Relaxed point defects in Mg2TeO5 (Cmcm)

Each is one defect in a periodic cell, named by the atoms that it adds and removes. Nearby atoms may have rearranged, and its site needn't be the most stable one. Unless it was free, the lattice is the bulk crystal's, which may come from another functional.

O in place of one Mg atom (Mg19O51Te10, charge +2), loosely relaxed in r2SCAN:
80
Lattice="0 0 -9.8924 0 10.1624 0 9.6881 5.0812 0" pbc="T T T"
O 0.508 1.231 -9.47
Mg 3.981 11.519 -9.297
O 1.73 1.768 -9.219
Mg 1.943 6.453 -9.158
Mg 5.783 6.496 -9.23
Mg 7.733 11.576 -9.239
O 3.841 7.056 -8.861
O 7.674 7.179 -8.947
O 9.663 12.148 -8.852
O 5.838 12.155 -8.901
O 1.84 4.417 -8.793
O 5.793 4.555 -8.753
O 0.037 9.444 -8.769
O 3.799 9.63 -8.743
O 7.861 9.69 -8.719
O 3.712 2.697 -7.665
Te 5.79 3.246 -7.444
O 1.907 7.823 -7.352
O 5.784 7.926 -7.431
Te 3.864 8.328 -7.404
Te 7.748 8.337 -7.443
Te 1.879 3.315 -7.313
O 7.737 12.975 -7.347
Te 9.678 13.359 -7.301
O 0.022 2.875 -7.244
O 5.688 4.535 -6.113
O 2.056 4.629 -6.067
O 3.816 9.632 -6.095
O 7.678 9.632 -6.111
O 7.722 7.04 -6.003
O 0.004 9.645 -6.039
O 5.72 12.136 -6.014
O 1.947 1.992 -5.939
O 3.889 7.088 -5.919
O 9.659 12.107 -5.877
Mg 5.8 6.473 -5.635
Mg 9.65 6.514 -5.627
Mg 3.855 11.516 -5.626
Mg 7.677 11.552 -5.602
Mg 1.967 6.541 -5.521
Mg 1.989 3.713 -4.259
Mg 5.803 3.709 -4.268
Mg 3.88 8.755 -4.275
Mg 7.708 8.789 -4.316
Mg 9.672 13.817 -4.207
O 9.662 8.101 -4.114
O 1.926 8.146 -3.967
O 7.731 13.236 -3.959
O 3.896 3.106 -3.94
O 5.836 8.185 -3.914
O 5.848 5.625 -3.803
O 3.858 10.691 -3.81
O 7.742 10.68 -3.789
O 1.916 5.591 -3.73
O 0.021 0.437 -3.458
Te 0.018 2.012 -2.514
O 1.941 2.375 -2.542
Te 1.945 6.938 -2.457
Te 5.802 6.917 -2.468
O 3.871 7.382 -2.493
Te 3.899 11.991 -2.494
Te 7.734 11.989 -2.475
O 5.807 12.464 -2.457
O 9.68 12.453 -2.454
O 7.783 7.335 -2.394
O 0.023 3.332 -1.198
O 5.761 5.607 -1.158
O 3.893 10.667 -1.193
O 1.984 5.677 -1.094
O 7.71 10.7 -1.142
O 3.856 3.047 -0.976
O 1.926 8.232 -1.036
O 5.803 8.17 -0.999
O 7.761 13.284 -1.021
O 0.473 0.666 -0.856
Mg 1.965 3.764 -0.801
Mg 5.81 3.691 -0.69
Mg 0.004 8.697 -0.709
Mg 3.861 8.757 -0.678
Mg 7.759 8.749 -0.621

O in place of one Mg atom (Mg19O51Te10, charge -2), loosely relaxed in r2SCAN:
80
Lattice="0 0 -9.8924 0 10.1624 0 9.6881 5.0812 0" pbc="T T T"
O 2.151 1.846 -9.67
Mg 3.973 11.48 -9.265
Mg 7.758 11.568 -9.251
Mg 5.828 6.495 -9.216
Mg 1.898 6.389 -9.144
O 3.829 7.004 -8.872
O 7.712 7.164 -8.86
O 5.821 12.151 -8.928
O 1.878 4.43 -8.756
O 3.866 9.582 -8.772
O 9.674 12.022 -8.814
O 5.757 4.545 -8.748
O 7.76 9.691 -8.697
O 9.615 14.633 -8.739
O 1.459 1.713 -8.418
O 3.806 2.699 -7.498
Te 5.759 3.224 -7.436
O 1.925 7.824 -7.389
O 5.739 7.849 -7.421
Te 3.842 8.295 -7.425
Te 7.718 8.346 -7.4
O 7.692 12.931 -7.38
Te 9.653 13.388 -7.426
Te 1.839 3.261 -7.309
O 9.616 8.276 -6.948
O 5.735 4.543 -6.117
O 2.134 4.619 -6.085
O 3.793 9.641 -6.138
O 7.437 9.633 -6.075
O 9.684 14.694 -6.088
O 5.751 12.145 -5.956
O 7.682 7.048 -5.944
O 3.85 7.093 -5.892
O 9.653 12.119 -5.941
O 1.916 2.053 -5.794
Mg 1.912 6.512 -5.556
Mg 5.774 6.477 -5.616
Mg 9.639 6.506 -5.616
Mg 7.705 11.545 -5.632
Mg 3.823 11.559 -5.624
Mg 1.926 3.646 -4.276
Mg 5.812 3.673 -4.292
Mg 3.848 8.749 -4.318
Mg 7.714 8.741 -4.286
Mg 9.676 13.862 -4.277
O 3.895 3.08 -3.998
O 1.921 8.14 -3.954
O 9.656 8.156 -4.011
O 7.757 13.25 -3.952
O 5.757 8.176 -3.938
O 0.007 0.537 -3.833
O 5.78 5.601 -3.793
O 3.866 10.669 -3.825
O 7.787 10.679 -3.81
O 1.904 5.583 -3.745
O 1.961 2.249 -2.56
O 5.838 12.444 -2.55
Te 5.816 6.919 -2.469
Te 9.663 6.936 -2.493
O 3.856 7.355 -2.45
O 7.701 7.385 -2.544
Te 3.895 12 -2.519
Te 7.749 11.976 -2.478
O 9.678 12.432 -2.47
Te 1.919 6.916 -2.442
O 5.825 5.605 -1.152
O 9.495 5.644 -1.238
O 9.683 8.37 -1.25
O 4.084 10.677 -1.221
O 7.698 10.661 -1.163
O 3.918 3.166 -1.145
O 1.957 5.627 -1.1
O 1.911 8.236 -1.042
O 5.805 8.153 -0.979
O 7.749 13.229 -1
Mg 1.909 3.63 -0.723
Mg 5.822 3.685 -0.688
Mg 3.867 8.761 -0.704
Mg 9.669 13.991 -0.678
Mg 7.814 8.697 -0.583

O in place of one Mg atom (Mg19O51Te10, charge +1, atomic moments summing to 0.9 μB), loosely relaxed in r2SCAN:
80
Lattice="0 0 -9.8924 0 10.1624 0 9.6881 5.0812 0" pbc="T T T"
O 0.516 1.329 -9.463
Mg 3.964 11.514 -9.3
O 1.816 1.871 -9.179
Mg 1.926 6.465 -9.168
Mg 5.792 6.496 -9.228
Mg 7.749 11.565 -9.221
O 3.838 7.058 -8.871
O 7.671 7.157 -8.933
O 9.671 12.146 -8.854
O 5.835 12.151 -8.909
O 1.856 4.464 -8.781
O 5.79 4.553 -8.752
O 3.807 9.629 -8.743
O 7.843 9.685 -8.715
O 9.628 14.594 -8.732
O 3.74 2.71 -7.639
Te 7.739 8.321 -7.453
Te 5.78 3.242 -7.445
Te 1.875 3.301 -7.352
O 1.91 7.843 -7.367
O 5.771 7.903 -7.416
Te 3.862 8.323 -7.407
O 7.723 12.962 -7.348
Te 9.667 13.372 -7.324
O 0.015 2.897 -7.229
O 5.686 4.536 -6.116
O 2.063 4.61 -6.086
O 3.82 9.633 -6.098
O 7.65 9.62 -6.114
O 1.948 1.988 -5.958
O 7.722 7.039 -5.986
O 0.012 9.635 -6.023
O 5.726 12.137 -6.002
O 3.872 7.087 -5.913
O 9.659 12.109 -5.896
Mg 5.797 6.478 -5.633
Mg 9.649 6.496 -5.628
Mg 3.851 11.523 -5.629
Mg 7.689 11.537 -5.613
Mg 1.947 6.525 -5.544
Mg 1.98 3.698 -4.283
Mg 5.807 3.698 -4.279
Mg 3.881 8.747 -4.283
Mg 7.717 8.764 -4.328
Mg 9.672 13.813 -4.22
O 9.674 8.092 -4.098
O 1.925 8.149 -3.96
O 7.734 13.23 -3.959
O 3.897 3.096 -3.95
O 5.831 8.174 -3.921
O 5.851 5.615 -3.802
O 3.851 10.686 -3.811
O 7.755 10.67 -3.789
O 1.895 5.587 -3.743
O 0.016 0.437 -3.465
Te 0.025 2 -2.49
O 1.952 2.368 -2.538
Te 1.941 6.931 -2.459
Te 5.807 6.912 -2.466
O 3.868 7.369 -2.499
Te 3.895 11.99 -2.493
Te 7.742 11.982 -2.472
O 9.684 12.435 -2.453
O 5.813 12.456 -2.469
O 7.78 7.325 -2.396
O 0.018 3.363 -1.219
O 5.764 5.598 -1.157
O 3.901 10.659 -1.198
O 2.006 5.664 -1.103
O 7.692 10.698 -1.138
O 3.868 3.051 -0.984
O 1.925 8.224 -1.032
O 5.797 8.167 -1.005
O 7.767 13.292 -1.03
O 0.499 0.707 -0.876
Mg 1.966 3.752 -0.769
Mg 5.817 3.682 -0.683
Mg 0.008 8.721 -0.651
Mg 3.865 8.746 -0.67
Mg 7.754 8.741 -0.6

O in place of one Mg atom (Mg19O51Te10, charge -1, atomic moments summing to 0.9 μB), loosely relaxed in r2SCAN:
80
Lattice="0 0 -9.8924 0 10.1624 0 9.6881 5.0812 0" pbc="T T T"
O 1.891 1.666 -9.705
Mg 4.01 11.493 -9.31
Mg 1.898 6.399 -9.159
Mg 5.817 6.496 -9.231
Mg 7.771 11.568 -9.236
O 3.83 7.017 -8.874
O 7.688 7.166 -8.887
O 5.838 12.152 -8.909
O 1.855 4.352 -8.797
O 5.773 4.55 -8.75
O 3.867 9.601 -8.774
O 9.681 12.04 -8.813
O 7.78 9.691 -8.705
O 9.61 14.653 -8.725
O 1.732 1.525 -8.376
O 3.789 2.724 -7.552
Te 5.777 3.24 -7.433
O 1.927 7.834 -7.391
O 5.741 7.877 -7.414
Te 3.84 8.307 -7.425
Te 7.719 8.339 -7.425
O 7.697 12.942 -7.362
Te 9.663 13.4 -7.418
Te 1.87 3.294 -7.287
O 9.668 8.115 -7.104
O 5.722 4.551 -6.114
O 2.088 4.655 -6.08
O 0.021 9.624 -6.081
O 3.798 9.649 -6.135
O 7.553 9.635 -6.089
O 7.69 7.06 -5.961
O 5.738 12.153 -5.962
O 3.851 7.104 -5.896
O 9.656 12.137 -5.933
O 1.941 2.067 -5.822
Mg 5.774 6.49 -5.626
Mg 9.625 6.498 -5.62
Mg 3.845 11.544 -5.636
Mg 7.708 11.556 -5.626
Mg 1.914 6.558 -5.54
Mg 5.803 3.694 -4.281
Mg 3.85 8.761 -4.308
Mg 7.713 8.753 -4.289
Mg 9.665 13.859 -4.274
Mg 1.93 3.679 -4.25
O 9.662 8.148 -4.039
O 3.886 3.12 -3.937
O 1.916 8.161 -3.944
O 5.768 8.19 -3.933
O 7.734 13.252 -3.947
O 5.78 5.617 -3.807
O 9.639 5.615 -3.823
O 3.864 10.695 -3.835
O 7.745 10.688 -3.801
O 1.901 5.601 -3.745
O 1.956 2.291 -2.531
Te 5.798 6.921 -2.476
Te 9.658 6.943 -2.503
O 3.846 7.368 -2.456
O 7.706 7.353 -2.522
Te 3.879 11.991 -2.502
Te 7.744 11.986 -2.471
O 9.673 12.432 -2.481
O 5.809 12.469 -2.494
Te 1.912 6.927 -2.439
O 9.665 8.382 -1.267
O 0 0.59 -1.211
O 5.784 5.596 -1.167
O 4.011 10.644 -1.225
O 7.69 10.681 -1.15
O 1.966 5.624 -1.106
O 3.872 3.051 -0.993
O 5.803 8.148 -0.984
O 1.902 8.215 -1.017
O 7.753 13.255 -1.007
Mg 1.88 3.661 -0.79
Mg 5.816 3.683 -0.681
Mg 3.86 8.732 -0.69
Mg 9.668 13.991 -0.655
Mg 7.794 8.711 -0.593

O in place of one Te atom (Mg20O51Te9, charge -2, atomic moments summing to 1.7 μB), loosely relaxed in r2SCAN:
80
Lattice="0 0 -9.8924 0 10.1624 0 9.6881 5.0812 0" pbc="T T T"
O 0 7.013 -9.359
Mg 0 1.566 -9.259
Mg 5.827 6.437 -9.209
Mg 1.873 6.537 -9.157
Mg 3.86 11.519 -9.209
Mg 7.816 11.617 -9.156
O 3.933 7.052 -8.976
O 5.756 12.131 -8.976
O 1.932 2.001 -8.898
O 7.756 7.08 -8.898
O 5.838 4.519 -8.726
O 1.955 4.563 -8.745
O 3.847 9.601 -8.726
O 7.731 9.643 -8.745
O 0 9.824 -8.568
O -0.001 2.847 -7.421
O 3.873 2.761 -7.426
Te 5.893 3.162 -7.422
Te 1.975 3.26 -7.422
O 2.013 7.7 -7.418
O 5.814 7.842 -7.427
Te 3.795 8.246 -7.421
Te 7.711 8.34 -7.423
O 0.005 9.078 -7.423
O 7.676 12.784 -7.418
O 9.683 14.893 -6.263
O 5.832 4.517 -6.117
O 1.964 4.56 -6.096
O 3.852 9.6 -6.116
O 7.722 9.64 -6.098
O 1.932 1.996 -5.949
O 3.94 7.05 -5.87
O 7.756 7.077 -5.949
O 5.75 12.13 -5.871
Mg 1.884 6.535 -5.679
Mg 7.806 11.616 -5.68
Mg 0 1.558 -5.588
Mg 5.83 6.434 -5.631
Mg 3.858 11.516 -5.631
O 0.001 6.994 -5.49
Mg 0 8.664 -4.406
Mg 5.785 3.639 -4.313
Mg 1.944 3.728 -4.27
Mg 3.904 8.721 -4.313
Mg 7.744 8.808 -4.271
O 0 3.068 -3.944
O 3.836 3.089 -3.927
O 1.974 8.241 -3.908
O 5.852 8.17 -3.927
O 7.714 13.319 -3.908
O 0 0.485 -3.844
O 1.995 5.642 -3.791
O 5.817 5.586 -3.797
O 3.874 10.668 -3.796
O 7.697 10.72 -3.792
O 1.912 2.231 -2.476
Te 5.812 6.895 -2.476
Te 9.687 6.851 -2.475
Te 1.942 6.961 -2.477
O 7.775 7.312 -2.476
O 0 7.359 -2.479
O 3.908 7.364 -2.477
Te 3.876 11.977 -2.475
Te 7.747 12.038 -2.477
O 5.781 12.444 -2.477
O 5.812 5.59 -1.15
O 1.991 5.652 -1.153
O 3.878 10.672 -1.15
O 7.698 10.73 -1.152
O 0.001 0.489 -1.103
O 1.973 8.255 -1.06
O 7.715 13.334 -1.062
O 0 3.072 -1.01
O 3.836 3.095 -1.028
O 5.852 8.174 -1.029
Mg 1.945 3.735 -0.681
Mg 7.743 8.814 -0.682
Mg 5.787 3.642 -0.64
Mg 0 8.669 -0.558
Mg 3.901 8.724 -0.639

O in place of one Te atom (Mg20O51Te9, charge -4), loosely relaxed in r2SCAN:
80
Lattice="0 0 -9.8924 0 10.1624 0 9.6881 5.0812 0" pbc="T T T"
O 0.018 6.915 -9.422
Mg 5.841 6.434 -9.211
Mg 1.832 6.514 -9.169
Mg 9.674 6.573 -9.243
Mg 3.868 11.512 -9.206
Mg 7.888 11.637 -9.15
O 3.959 7.052 -9.005
O 5.762 12.137 -8.983
O 1.926 1.964 -8.893
O 7.74 7.137 -8.929
O 1.997 4.528 -8.749
O 5.798 4.522 -8.725
O 3.865 9.591 -8.722
O 7.693 9.667 -8.734
O 9.393 14.93 -8.608
O 3.875 2.722 -7.423
Te 1.977 3.228 -7.424
Te 5.923 3.163 -7.42
O 2.055 7.61 -7.429
O 5.813 7.833 -7.419
O 9.684 7.935 -7.427
Te 3.789 8.22 -7.422
Te 7.713 8.36 -7.422
O 0.421 9.421 -7.421
O 7.685 12.795 -7.419
O 9.395 14.921 -6.232
O 1.994 4.526 -6.098
O 5.794 4.522 -6.115
O 3.855 9.59 -6.12
O 7.704 9.66 -6.102
O 1.925 1.966 -5.953
O 7.744 7.123 -5.931
O 5.76 12.134 -5.861
O 3.953 7.049 -5.842
Mg 1.826 6.508 -5.692
Mg 7.89 11.635 -5.689
Mg 5.839 6.438 -5.624
Mg 9.674 6.569 -5.609
Mg 3.867 11.51 -5.637
O 0.019 6.917 -5.416
Mg 9.673 13.727 -4.583
Mg 5.8 3.628 -4.318
Mg 1.941 3.741 -4.26
Mg 3.888 8.703 -4.316
Mg 7.748 8.828 -4.279
O 0.001 3.095 -3.934
O 3.838 3.084 -3.938
O 5.853 8.171 -3.939
O 1.965 8.269 -3.881
O 7.717 13.333 -3.885
O 0.005 0.504 -3.834
O 2.086 5.644 -3.785
O 5.828 5.587 -3.792
O 3.882 10.666 -3.798
O 7.608 10.723 -3.786
Te -0.001 1.775 -2.476
O 1.926 2.258 -2.479
Te 5.809 6.908 -2.477
Te 1.92 6.967 -2.477
O 7.766 7.336 -2.477
O 3.918 7.391 -2.483
Te 3.885 11.979 -2.476
Te 7.765 12.036 -2.473
O 9.686 12.359 -2.469
O 5.768 12.472 -2.473
O 2.09 5.638 -1.175
O 5.826 5.595 -1.154
O 3.873 10.668 -1.152
O 7.61 10.721 -1.163
O 0.006 0.501 -1.122
O 1.972 8.255 -1.058
O 7.715 13.334 -1.062
O 0.003 3.094 -1.018
O 3.837 3.085 -1.014
O 5.85 8.185 -1.03
Mg 1.941 3.741 -0.693
Mg 7.746 8.825 -0.663
Mg 5.799 3.63 -0.632
Mg 3.891 8.706 -0.635
Mg 9.67 13.723 -0.369

O in place of one Te atom (Mg20O51Te9, charge -1, atomic moments summing to 2.5 μB), loosely relaxed in r2SCAN:
80
Lattice="0 0 -9.8924 0 10.1624 0 9.6881 5.0812 0" pbc="T T T"
Mg 0 1.576 -9.26
O 0 7.002 -9.335
Mg 5.844 6.433 -9.206
Mg 1.968 6.514 -9.164
Mg 3.843 11.515 -9.205
Mg 7.72 11.595 -9.164
O 3.956 7.049 -8.974
O 5.733 12.128 -8.971
O 1.927 2.003 -8.898
O 7.76 7.083 -8.898
O 5.868 4.51 -8.726
O 1.949 4.563 -8.748
O 3.818 9.593 -8.726
O 7.736 9.644 -8.748
O 9.686 14.886 -8.569
O -0.001 2.848 -7.421
O 3.866 2.775 -7.425
Te 5.883 3.16 -7.421
Te 1.972 3.26 -7.422
O 2.018 7.635 -7.421
O 5.82 7.856 -7.425
Te 3.803 8.242 -7.423
Te 7.714 8.342 -7.422
O 0.003 9.077 -7.423
O 7.67 12.718 -7.421
O 9.683 14.881 -6.27
O 5.865 4.51 -6.117
O 1.953 4.562 -6.095
O 3.82 9.591 -6.118
O 7.731 9.644 -6.096
O 1.928 2.001 -5.947
O 3.959 7.048 -5.873
O 7.759 7.083 -5.947
O 5.73 12.127 -5.873
Mg 1.972 6.514 -5.675
Mg 7.718 11.596 -5.675
Mg 0 1.572 -5.586
Mg 5.845 6.431 -5.635
Mg 3.843 11.513 -5.636
O 0.001 6.994 -5.51
Mg 1.944 3.72 -4.269
Mg 5.782 3.65 -4.308
Mg 0.001 8.717 -4.344
Mg 3.907 8.732 -4.308
Mg 7.744 8.801 -4.271
O -0.001 3.074 -3.949
O 3.841 3.097 -3.918
O 1.967 8.234 -3.923
O 5.848 8.179 -3.918
O 7.722 13.312 -3.924
O -0.001 0.501 -3.843
O 1.937 5.647 -3.798
O 5.817 5.594 -3.799
O 3.875 10.675 -3.8
O 7.757 10.727 -3.797
Te 0.001 1.788 -2.477
O 1.913 2.239 -2.477
Te 5.816 6.897 -2.475
Te 1.937 6.964 -2.476
O 7.776 7.32 -2.477
O 0.002 7.397 -2.478
O 3.893 7.352 -2.476
Te 3.872 11.977 -2.475
Te 7.753 12.045 -2.475
O 5.795 12.432 -2.477
O 1.934 5.652 -1.15
O 0 0.504 -1.109
O 5.815 5.596 -1.149
O 3.876 10.677 -1.148
O 7.757 10.732 -1.15
O -0.001 3.076 -1.006
O 3.841 3.101 -1.036
O 1.966 8.241 -1.037
O 5.848 8.182 -1.035
O 7.723 13.321 -1.037
Mg 1.944 3.723 -0.682
Mg 7.744 8.804 -0.682
Mg 5.784 3.652 -0.644
Mg 0 8.72 -0.614
Mg 3.906 8.733 -0.643

Mg in place of one O atom (Mg21O49Te10, charge +2), loosely relaxed in r2SCAN:
80
Lattice="0 0 -9.8924 0 10.1624 0 9.6881 5.0812 0" pbc="T T T"
Mg 1.901 6.459 -9.251
Mg 9.658 6.532 -9.255
Mg 3.902 11.588 -9.259
Mg 7.746 11.564 -9.266
Mg 5.766 6.516 -9.244
O 1.943 1.98 -8.902
O 3.806 7.086 -8.851
O 7.708 7.118 -8.926
O 5.849 12.188 -8.842
O 9.67 12.242 -8.833
O 1.908 4.55 -8.725
O 5.814 4.602 -8.707
O 3.843 9.674 -8.713
O 7.782 9.669 -8.748
O 9.683 14.824 -8.539
Te 7.705 8.35 -7.454
O 3.868 2.783 -7.387
Te 1.936 3.208 -7.439
Te 5.813 3.295 -7.396
O 9.681 7.881 -7.424
O 5.759 7.966 -7.436
Te 3.851 8.355 -7.414
O 1.908 7.926 -7.296
O 7.773 13.085 -7.275
Te 9.68 13.458 -7.324
O 1.944 4.447 -6.058
O 5.717 4.566 -6.058
O 7.669 7.013 -6.068
O 7.717 9.601 -6.088
O 3.714 9.684 -6.051
O 1.926 1.811 -5.973
O 5.856 12.166 -5.952
O 3.878 7.13 -5.912
O 9.674 12.175 -5.88
O 0.164 9.712 -5.795
Mg 1.971 6.401 -5.703
Mg 9.557 6.713 -5.718
Mg 7.718 11.51 -5.66
Mg 5.791 6.483 -5.609
Mg 3.99 11.743 -5.606
Mg 2.002 10.108 -5.102
Mg 9.586 13.492 -4.258
Mg 1.867 3.736 -4.175
Mg 5.795 3.717 -4.232
Mg 4.003 8.681 -4.222
Mg 7.786 8.791 -4.223
O 9.662 8.07 -4.122
O 3.869 3.076 -3.986
O 5.857 8.205 -3.921
O 1.898 8.369 -3.924
O 3.576 10.689 -3.852
O 5.797 5.638 -3.787
O 1.916 5.728 -3.84
O 7.809 10.728 -3.823
O 7.702 13.317 -3.843
O 5.77 12.347 -2.556
O 1.96 2.378 -2.464
Te 9.667 6.713 -2.499
Te 5.825 6.924 -2.451
Te 1.929 6.963 -2.451
O 3.846 7.418 -2.518
Te 3.822 12.017 -2.474
O 9.677 12.444 -2.469
O 7.715 7.367 -2.448
Te 7.706 11.972 -2.449
O 1.927 5.598 -1.188
O 7.747 10.634 -1.172
O 3.869 10.673 -1.197
O 5.753 5.604 -1.148
O 9.683 8.042 -1.063
O 3.9 3.075 -0.974
O 9.625 5.487 -1.033
O 1.916 8.166 -0.956
O 5.771 8.166 -0.971
O 7.702 13.188 -0.949
Mg 1.907 3.659 -0.684
Mg 7.765 8.707 -0.676
Mg 5.8 3.709 -0.619
Mg 3.855 8.781 -0.649
Mg 9.648 13.804 -0.523

Mg in place of one O atom (Mg21O49Te10, charge +4), loosely relaxed in r2SCAN:
80
Lattice="0 0 -9.8924 0 10.1624 0 9.6881 5.0812 0" pbc="T T T"
Mg 1.906 6.49 -9.251
Mg 5.753 6.518 -9.205
Mg 9.662 6.557 -9.173
Mg 3.914 11.579 -9.226
Mg 7.732 11.609 -9.232
O 1.952 2.028 -8.94
O 3.807 7.119 -8.874
O 7.703 7.147 -8.932
O 5.828 12.233 -8.871
O 9.678 12.254 -8.899
O 5.783 4.626 -8.675
O 3.858 9.689 -8.685
O 7.68 9.719 -8.686
O 1.991 4.603 -8.645
O 9.667 14.828 -8.644
O 9.675 7.872 -7.454
O 3.86 2.771 -7.354
Te 1.946 3.206 -7.422
Te 5.807 3.299 -7.388
O 5.764 7.939 -7.405
Te 3.86 8.352 -7.41
Te 7.689 8.367 -7.435
O 7.773 13.097 -7.352
Te 9.674 13.447 -7.397
O 1.904 7.977 -7.318
O 7.778 9.595 -6.057
O 1.905 1.762 -6.01
O 1.869 4.401 -6.009
O 5.713 4.549 -6.032
O 7.672 7.039 -6.025
O 3.766 9.663 -6.028
O 5.871 12.149 -5.968
O 9.673 12.146 -5.967
Mg 9.538 6.574 -5.876
O 3.854 7.102 -5.928
O 0.147 9.67 -5.853
Mg 1.949 6.373 -5.725
Mg 5.78 6.457 -5.609
Mg 7.73 11.502 -5.624
Mg 4.008 11.698 -5.616
Mg 2.013 10.043 -5.194
Mg 7.713 8.732 -4.279
Mg 9.594 13.388 -4.33
Mg 1.972 3.738 -4.172
Mg 5.815 3.681 -4.234
Mg 3.986 8.66 -4.214
O 9.681 7.701 -4.069
O 3.852 3.051 -3.959
O 1.887 8.341 -3.957
O 5.849 8.174 -3.894
O 7.709 13.21 -3.925
O 5.906 5.619 -3.757
O 1.847 5.701 -3.836
O 7.934 10.636 -3.782
O 3.496 10.684 -3.835
O 5.774 12.231 -2.663
O 3.837 7.357 -2.558
Te 1.913 6.954 -2.461
Te 7.717 11.935 -2.466
Te 3.86 11.981 -2.471
O 9.674 12.455 -2.463
O 1.877 2.451 -2.388
Te 5.778 6.908 -2.433
O 7.781 7.481 -2.376
Te 9.665 7.151 -2.258
O 0.009 0.475 -1.381
O 1.942 5.615 -1.175
O 3.822 10.677 -1.172
O 5.802 5.618 -1.116
O 7.719 10.672 -1.125
O 3.944 3.083 -1.03
O 1.915 8.197 -1.001
O 5.729 8.174 -0.99
O 7.688 13.233 -1.032
O 9.677 8.275 -0.792
Mg 2.061 3.746 -0.565
Mg 5.823 3.722 -0.572
Mg 3.824 8.781 -0.608
Mg 7.61 8.808 -0.569
Mg 9.641 13.804 -0.629

Mg in place of one O atom (Mg21O49Te10, charge -2), loosely relaxed in r2SCAN:
80
Lattice="0 0 -9.8924 0 10.1624 0 9.6881 5.0812 0" pbc="T T T"
Mg 0.001 5.041 -9.708
Mg 0.002 1.396 -9.373
Mg 5.864 6.487 -9.174
Mg 2.098 6.594 -9.207
Mg 3.826 11.567 -9.175
Mg 7.589 11.673 -9.206
O 1.949 1.956 -9.001
O 0 6.968 -8.962
O 7.744 7.035 -9
O 3.944 7.076 -8.881
O 5.743 12.161 -8.883
O 1.868 4.686 -8.776
O 7.828 9.766 -8.775
O 5.808 4.551 -8.722
O 3.882 9.631 -8.724
O 9.684 14.636 -8.737
O 1.949 7.827 -7.453
O 7.737 12.906 -7.452
O 3.821 2.771 -7.433
Te 5.711 3.248 -7.4
O 5.867 7.851 -7.437
Te 3.976 8.328 -7.402
Te 9.687 13.336 -7.414
Te 1.728 3.268 -7.349
Te 7.959 8.349 -7.345
O 2.282 4.575 -6.067
O 5.812 4.568 -6.099
O 3.872 9.649 -6.101
O 7.398 9.654 -6.065
O 9.685 14.641 -6.095
O 0 6.958 -5.979
O 3.897 7.094 -5.926
O 5.791 12.177 -5.923
O 1.952 1.902 -5.811
O 7.735 6.98 -5.808
Mg 1.994 6.429 -5.608
Mg 5.84 6.495 -5.584
Mg 7.693 11.508 -5.609
Mg 3.847 11.577 -5.585
Mg 0 1.358 -5.474
O 0 3.101 -4.334
Mg 1.947 3.595 -4.335
Mg 5.834 3.693 -4.298
Mg 0.001 8.705 -4.284
Mg 7.74 8.677 -4.331
Mg 3.853 8.774 -4.3
O 3.969 3.078 -3.955
O 5.717 8.162 -3.954
O 1.939 8.123 -3.948
O 7.749 13.207 -3.948
O 0.009 0.392 -3.78
O 1.924 5.56 -3.755
O 5.771 5.591 -3.759
O 7.775 10.644 -3.755
O 3.921 10.672 -3.76
Te 0.004 1.785 -2.52
Te 1.909 6.879 -2.46
Te 5.78 6.933 -2.46
O 0.001 7.427 -2.474
Te 3.909 12.013 -2.46
Te 7.78 11.964 -2.46
O 2.065 2.337 -2.447
O 3.819 7.292 -2.419
O 7.621 7.423 -2.444
O 5.869 12.374 -2.424
O 0.015 0.415 -1.151
O 1.676 5.586 -1.108
O 5.776 5.631 -1.122
O 3.919 10.711 -1.123
O 8.005 10.67 -1.105
O 3.964 3.129 -0.987
O 1.955 8.126 -0.958
O 5.725 8.211 -0.984
O 7.733 13.212 -0.96
Mg 5.821 3.723 -0.651
Mg 0.001 8.732 -0.666
Mg 3.867 8.802 -0.654
Mg 2.014 3.49 -0.582
Mg 7.676 8.57 -0.581
O 0.001 3.262 -0.479

Mg in place of one O atom (Mg21O49Te10, charge +3, atomic moments summing to 0.8 μB), loosely relaxed in r2SCAN:
80
Lattice="0 0 -9.8924 0 10.1624 0 9.6881 5.0812 0" pbc="T T T"
Mg 1.906 6.469 -9.256
Mg 7.741 11.585 -9.258
Mg 5.761 6.512 -9.233
Mg 9.659 6.544 -9.215
Mg 3.905 11.582 -9.249
O 1.943 1.995 -8.914
O 3.804 7.093 -8.855
O 7.708 7.131 -8.933
O 9.679 12.251 -8.858
O 5.839 12.197 -8.849
O 1.935 4.57 -8.695
O 5.804 4.604 -8.705
O 3.839 9.676 -8.709
O 7.75 9.693 -8.722
O 9.677 14.831 -8.568
O 3.862 2.777 -7.375
Te 1.941 3.207 -7.434
Te 5.809 3.296 -7.397
O 9.678 7.875 -7.439
O 5.763 7.958 -7.432
Te 3.858 8.355 -7.417
Te 7.698 8.356 -7.45
Te 9.676 13.454 -7.35
O 1.906 7.957 -7.291
O 7.774 13.088 -7.302
O 5.708 4.562 -6.056
O 7.668 7.019 -6.057
O 7.748 9.592 -6.073
O 1.916 1.793 -5.98
O 1.912 4.428 -6.04
O 3.746 9.679 -6.047
O 5.862 12.166 -5.954
O 3.871 7.125 -5.918
O 9.674 12.159 -5.918
Mg 9.549 6.649 -5.798
O 0.155 9.696 -5.808
Mg 1.969 6.387 -5.719
Mg 7.718 11.502 -5.663
Mg 5.786 6.473 -5.614
Mg 3.999 11.726 -5.609
Mg 2.014 10.071 -5.157
Mg 9.59 13.429 -4.294
Mg 1.923 3.731 -4.182
Mg 5.803 3.708 -4.236
Mg 4.001 8.675 -4.22
Mg 7.744 8.778 -4.241
O 9.665 7.956 -4.109
O 3.864 3.065 -3.973
O 5.854 8.196 -3.906
O 1.892 8.361 -3.934
O 7.707 13.295 -3.859
O 5.836 5.635 -3.781
O 1.893 5.717 -3.844
O 3.549 10.685 -3.849
O 7.839 10.708 -3.816
O 5.771 12.333 -2.559
Te 1.926 6.956 -2.456
O 3.844 7.398 -2.53
Te 3.834 12 -2.472
Te 7.708 11.965 -2.453
O 9.679 12.441 -2.469
O 1.929 2.387 -2.448
Te 5.807 6.917 -2.444
Te 9.66 6.898 -2.391
O 7.733 7.408 -2.419
O 1.939 5.601 -1.187
O 7.733 10.649 -1.158
O 3.854 10.668 -1.192
O 9.663 5.514 -1.106
O 5.776 5.603 -1.142
O 3.901 3.071 -0.989
O 9.68 8.144 -0.968
O 1.915 8.172 -0.972
O 5.754 8.163 -0.974
O 7.709 13.203 -0.968
Mg 1.965 3.697 -0.635
Mg 5.805 3.703 -0.617
Mg 3.842 8.776 -0.639
Mg 7.699 8.753 -0.627
Mg 9.652 13.788 -0.559
